Relaxed crystal structures

Lu2SiBr2 (P-3m1), relaxed in r2SCAN+D4:
{"group": "P-3m1", "cell": {"a": 4.004, "c": 9.827}, "sites": [["Lu", "2d", "1/3", "2/3", 0.156], ["Si", "1a", 0, 0, 0], ["Br", "2d", "1/3", "2/3", 0.6667]]}

La2TeI2 (P-3m1), relaxed in r2SCAN+D4:
{"group": "P-3m1", "cell": {"a": 4.535, "c": 11.057}, "sites": [["La", "2d", "1/3", "2/3", 0.1605], ["Te", "1a", 0, 0, 0], ["I", "2d", "1/3", "2/3", 0.6568]]}

Bi2Po2Te (P-3m1), relaxed in r2SCAN+D4:
{"group": "P-3m1", "cell": {"a": 4.449, "c": 10.814}, "sites": [["Bi", "2d", "1/3", "2/3", 0.1862], ["Te", "1a", 0, 0, 0], ["Po", "2d", "1/3", "2/3", 0.647]]}

Bi2PoTe2 (P-3m1), relaxed in r2SCAN+D4:
{"group": "P-3m1", "cell": {"a": 4.418, "c": 10.895}, "sites": [["Bi", "2d", "1/3", "2/3", 0.1953], ["Po", "1a", 0, 0, 0], ["Te", "2d", "1/3", "2/3", 0.6485]]}

Bi2Po3 (P-3m1), relaxed in r2SCAN+D4:
{"group": "P-3m1", "cell": {"a": 4.482, "c": 10.894}, "sites": [["Bi", "2d", "1/3", "2/3", 0.1918], ["Po", "1a", 0, 0, 0], ["Po", "2d", "1/3", "2/3", 0.6436]]}

Sb2PoTe2 (P-3m1), relaxed in r2SCAN+D4:
{"group": "P-3m1", "cell": {"a": 4.306, "c": 10.728}, "sites": [["Sb", "2d", "1/3", "2/3", 0.1929], ["Po", "1a", 0, 0, 0], ["Te", "2d", "1/3", "2/3", 0.6496]]}

Sb2PoTe2 (P-3m1), relaxed in rev-vdW-DF2:
{"group": "P-3m1", "cell": {"a": 4.324, "c": 10.597}, "sites": [["Sb", "2d", "1/3", "2/3", 0.196], ["Po", "1a", 0, 0, 0], ["Te", "2d", "1/3", "2/3", 0.6419]]}
